Relaxed structures: Al0.5Ga0.5As/Al0.25Ga0.75As0.375P0.625 on GaAs(001)

Each layer is strained to the substrate's lattice, and an alloy is one quasirandom cell.

A superlattice of the two layers (Al17As35Ga31P13), relaxed in r2SCAN:
96
Lattice="7.9917 0 0 0 7.9917 0 0 0 33.195" pbc="T T T"
Al 0 0.004 0.735
Ga 3.999 0.037 0.703
Ga 3.999 3.96 0.742
Ga 0 3.993 0.764
As 2.006 0.007 2.136
As 5.988 0.008 2.138
As 2.006 3.988 2.164
As 5.989 3.986 2.165
Al 2.008 5.998 3.549
Al 2.001 1.993 3.567
Al 5.991 1.992 3.573
Ga 5.982 5.996 3.553
As 0.001 1.993 4.977
As 3.995 1.992 4.982
As 0.002 5.998 4.96
As 3.993 5.999 4.978
Al 0 4.001 6.376
Ga 3.998 3.999 6.39
Al -0.001 7.986 6.387
Al 3.997 7.989 6.396
As 1.994 3.996 7.797
As 5.998 3.996 7.797
As 1.996 7.991 7.798
As 5.996 7.99 7.798
Al 1.997 1.997 9.208
Ga 5.992 1.998 9.214
Ga 1.998 5.992 9.212
Ga 5.993 5.993 9.212
As 0.002 1.993 10.62
As 3.993 1.995 10.623
As -0.001 5.998 10.622
As 3.996 5.996 10.622
Al 7.99 0 12.037
Ga 3.998 3.998 12.027
Ga 7.989 3.997 12.021
Ga 3.998 7.989 12.042
As 1.996 3.997 13.434
As 5.995 3.996 13.436
As 1.993 7.991 13.455
As 5.997 7.99 13.457
Al 1.999 2.009 14.849
Al 5.99 2.008 14.854
Al 1.991 5.983 14.853
Ga 5.998 5.982 14.861
As 0 2.019 16.254
As 3.994 2.019 16.256
As 0.001 5.975 16.277
As 3.992 5.973 16.255
Ga -0.001 0.012 17.644
Ga 3.995 7.989 17.627
Ga 3.996 3.998 17.703
Ga 7.989 3.985 17.72
As 2.006 0.007 19.038
As 5.985 0.007 19.034
P 2.005 3.988 19.035
P 5.984 3.988 19.034
Al 2.037 2.045 20.409
Ga 5.949 2.045 20.409
Ga 1.997 5.946 20.376
Ga 5.992 5.946 20.376
As -0.001 2.011 21.779
P 3.994 2.015 21.763
As 3.996 5.98 21.778
As 7.989 5.98 21.786
Ga 3.998 0.053 23.121
Ga 3.998 3.945 23.147
Al 7.99 0.004 23.172
Al 7.991 3.992 23.193
P 2.014 0.015 24.466
P 5.977 0.014 24.465
P 2.013 3.982 24.472
P 5.978 3.982 24.47
Al 2.006 2.003 25.8
Ga 5.988 2.003 25.805
Ga 2.052 5.989 25.759
Ga 5.939 5.989 25.758
P 0.002 2.012 27.106
P 3.997 2.009 27.113
P 3.997 5.982 27.115
As 7.99 5.983 27.114
Ga 3.998 0.001 28.394
Ga 0.001 0.054 28.437
Ga 7.991 3.944 28.499
Ga 3.999 3.994 28.454
As 2.015 0.017 29.816
As 5.98 0.014 29.813
P 2.016 3.978 29.799
P 5.979 3.978 29.799
Ga 2 5.94 31.131
Ga 5.994 5.939 31.133
Ga 5.936 2.049 31.189
Al 2.055 2.051 31.191
As 0 2.013 32.537
As 0.001 5.978 32.541
As 3.997 5.975 32.541
P 3.997 2.02 32.562
